Relaxed structures: Fm-3m Al(111) on Cmc21 WP2(021)

13 cells of Al(111) on 4 of WP2(021), with [2-31] along [1-12]; the film is strained by +3.8% and +2.5% in the plane and −2.3% along its normal. The learned potential PET-MAD placed the film on the substrate, for up to three pairs of terminations. DFT then relaxed up to 6 Å on each side of the interface, with the rest of the substrate held and the rest of the film rigid, and the same atoms of each slab alone.

The interface (Al78P64W32), relaxed in r2SCAN+rVV10:
174
Lattice="-1.5858 7.468 0 -12.6863 0 0 0 0 40.32" pbc="T T F"
P -11.103 6.01 6.6
P -7.931 6.01 6.6
P -4.76 6.01 6.6
P -1.588 6.01 6.6
W -12.688 4.342 7.473
W -9.517 4.342 7.473
W -6.345 4.342 7.473
W -3.174 4.342 7.473
P -12.689 1.899 7.932
P -9.517 1.899 7.932
P -6.346 1.899 7.932
P -3.174 1.899 7.932
W -12.687 7.408 7.936
W -9.515 7.408 7.936
W -6.343 7.408 7.936
W -3.172 7.408 7.936
P -11.103 4.339 9.266
P -7.931 4.339 9.266
P -4.76 4.339 9.266
P -1.588 4.339 9.266
P -11.099 6.474 9.501
P -7.927 6.474 9.501
P -4.756 6.474 9.501
P -1.584 6.474 9.501
P -12.686 1.845 10.164
P -9.515 1.845 10.164
P -6.343 1.845 10.164
P -3.171 1.845 10.164
W -11.1 0.126 11.031
W -7.928 0.126 11.031
W -4.757 0.126 11.031
W -1.585 0.126 11.031
W -11.1 3.274 11.49
W -7.929 3.274 11.49
W -4.757 3.274 11.49
W -1.586 3.274 11.49
P -12.686 5.167 11.809
P -9.515 5.167 11.809
P -6.343 5.167 11.809
P -3.172 5.167 11.809
P -12.686 0.172 12.934
P -9.515 0.172 12.934
P -6.343 0.172 12.934
P -3.172 0.172 12.934
P -12.686 2.312 13.134
P -9.515 2.312 13.134
P -6.343 2.312 13.134
P -3.172 2.312 13.134
P -12.686 5.124 13.957
P -9.515 5.124 13.957
P -6.343 5.124 13.957
P -3.172 5.124 13.957
W -11.101 3.379 14.728
W -7.929 3.379 14.728
W -4.757 3.379 14.728
W -1.586 3.379 14.728
W -11.1 6.586 15.198
W -7.929 6.586 15.198
W -4.757 6.586 15.198
W -1.586 6.586 15.198
P -11.102 1.014 15.502
P -7.927 1.01 15.504
P -4.755 1.012 15.518
P -1.586 1.013 15.515
P -9.524 3.496 16.638
P -6.341 3.492 16.639
P -12.68 3.49 16.651
P -3.183 3.473 16.666
P -3.193 5.608 16.842
P -12.68 5.619 16.858
P -9.529 5.624 16.854
P -6.333 5.622 16.855
P -11.091 0.981 17.65
P -7.921 0.952 17.655
P -4.746 0.966 17.675
P -1.598 0.967 17.672
W -4.754 6.677 18.444
W -1.593 6.686 18.398
W -11.091 6.695 18.454
W -7.935 6.663 18.462
W -12.703 2.449 18.926
W -9.522 2.44 18.87
W -6.344 2.428 18.865
W -3.186 2.418 18.942
P -7.924 4.285 19.15
P -1.653 4.325 19.307
P -11.036 4.326 19.511
P -4.813 4.294 19.517
P -3.146 6.759 20.297
P -12.727 6.909 20.281
P -9.543 6.944 20.381
P -6.301 6.876 20.384
P -11.085 1.597 20.508
P -1.543 1.528 20.593
P -4.822 1.595 20.598
P -7.927 1.722 20.573
Al -13.077 3.822 21.336
Al -5.44 4.245 22.062
Al -10.588 4.64 22.24
Al -2.785 5.279 22.3
Al -7.841 5.906 22.296
Al -3.098 2.427 22.377
Al -8.158 3.162 22.524
Al -12.848 6.334 22.598
Al -5.105 6.972 22.631
Al -8.678 0.056 22.689
Al -5.961 1.338 22.709
Al -0.847 0.657 22.775
Al -10.849 1.917 22.789
Al -3.92 3.961 24.648
Al -8.931 4.581 24.739
Al -1.258 5.082 24.749
Al -6.237 5.661 24.705
Al -4.22 1.113 24.775
Al -9.176 1.714 24.834
Al -1.571 2.299 24.773
Al -6.553 2.888 24.772
Al -11.632 3.453 24.775
Al -11.226 6.204 24.807
Al -3.512 6.779 24.821
Al -8.541 7.365 24.792
Al -11.882 0.523 24.861
Al -10.27 0.339 27.041
Al -2.585 0.913 27.041
Al -7.586 1.488 27.041
Al -12.587 2.062 27.041
Al -4.902 2.637 27.041
Al -9.904 3.211 27.041
Al -2.219 3.785 27.041
Al -7.22 4.36 27.041
Al -12.221 4.934 27.041
Al -4.536 5.509 27.041
Al -9.538 6.083 27.041
Al -1.853 6.658 27.041
Al -6.854 7.232 27.041
Al -8.602 0.147 29.285
Al -0.917 0.722 29.285
Al -5.919 1.296 29.285
Al -10.92 1.871 29.285
Al -3.235 2.445 29.285
Al -8.236 3.019 29.285
Al -13.238 3.594 29.285
Al -5.553 4.168 29.285
Al -10.554 4.743 29.285
Al -2.869 5.317 29.285
Al -7.87 5.892 29.285
Al -12.872 6.466 29.285
Al -5.187 7.041 29.285
Al -11.934 0.534 31.524
Al -4.249 1.109 31.524
Al -9.251 1.683 31.524
Al -1.566 2.258 31.524
Al -6.567 2.832 31.524
Al -11.568 3.407 31.524
Al -3.883 3.981 31.524
Al -8.885 4.556 31.524
Al -1.2 5.13 31.524
Al -6.201 5.704 31.524
Al -11.203 6.279 31.524
Al -3.518 6.853 31.524
Al -8.519 7.428 31.524
Al -10.269 0.34 33.798
Al -2.584 0.915 33.798
Al -7.585 1.489 33.798
Al -12.586 2.064 33.798
Al -4.902 2.638 33.798
Al -9.903 3.213 33.798
Al -2.218 3.787 33.798
Al -7.219 4.362 33.798
Al -12.221 4.936 33.798
Al -4.536 5.511 33.798
Al -9.537 6.085 33.798
Al -1.852 6.66 33.798
Al -6.853 7.234 33.798

The strained slab of Fm-3m Al(111) alone (Al78), relaxed in r2SCAN+rVV10:
78
Lattice="-1.5858 7.468 0 -12.6863 0 0 0 0 25.6" pbc="T T F"
Al -8.646 0.086 7.165
Al -0.961 0.66 7.165
Al -5.963 1.235 7.165
Al -10.964 1.809 7.165
Al -3.279 2.384 7.165
Al -8.28 2.958 7.165
Al -13.282 3.533 7.165
Al -5.597 4.107 7.165
Al -10.598 4.682 7.165
Al -2.913 5.256 7.165
Al -7.914 5.83 7.165
Al -12.916 6.405 7.165
Al -5.231 6.979 7.165
Al -11.977 0.469 9.44
Al -4.293 1.043 9.44
Al -9.294 1.618 9.44
Al -1.609 2.192 9.44
Al -6.61 2.767 9.44
Al -11.612 3.341 9.44
Al -3.927 3.916 9.44
Al -8.928 4.49 9.44
Al -1.243 5.064 9.44
Al -6.244 5.639 9.44
Al -11.246 6.213 9.44
Al -3.561 6.788 9.44
Al -8.562 7.362 9.44
Al -10.313 0.286 11.678
Al -2.628 0.86 11.678
Al -7.629 1.435 11.678
Al -12.63 2.009 11.678
Al -4.945 2.584 11.678
Al -9.947 3.158 11.678
Al -2.262 3.733 11.678
Al -7.263 4.307 11.678
Al -12.264 4.882 11.678
Al -4.579 5.456 11.678
Al -9.581 6.03 11.678
Al -1.896 6.605 11.678
Al -6.897 7.18 11.678
Al -8.646 0.094 13.922
Al -0.961 0.669 13.922
Al -5.962 1.243 13.922
Al -10.963 1.818 13.922
Al -3.278 2.392 13.922
Al -8.28 2.967 13.922
Al -13.281 3.541 13.922
Al -5.596 4.116 13.922
Al -10.597 4.69 13.922
Al -2.912 5.265 13.922
Al -7.914 5.839 13.922
Al -12.915 6.414 13.922
Al -5.23 6.988 13.922
Al -11.978 0.482 16.161
Al -4.293 1.056 16.161
Al -9.294 1.63 16.161
Al -1.609 2.205 16.161
Al -6.61 2.779 16.161
Al -11.611 3.354 16.161
Al -3.927 3.928 16.161
Al -8.928 4.503 16.161
Al -1.243 5.077 16.161
Al -6.244 5.652 16.161
Al -11.246 6.226 16.161
Al -3.561 6.801 16.161
Al -8.562 7.375 16.161
Al -10.312 0.288 18.435
Al -2.627 0.862 18.435
Al -7.628 1.437 18.435
Al -12.63 2.011 18.435
Al -4.945 2.585 18.435
Al -9.946 3.16 18.435
Al -2.261 3.734 18.435
Al -7.262 4.309 18.435
Al -12.264 4.883 18.435
Al -4.579 5.458 18.435
Al -9.58 6.032 18.435
Al -1.895 6.607 18.435
Al -6.896 7.181 18.435
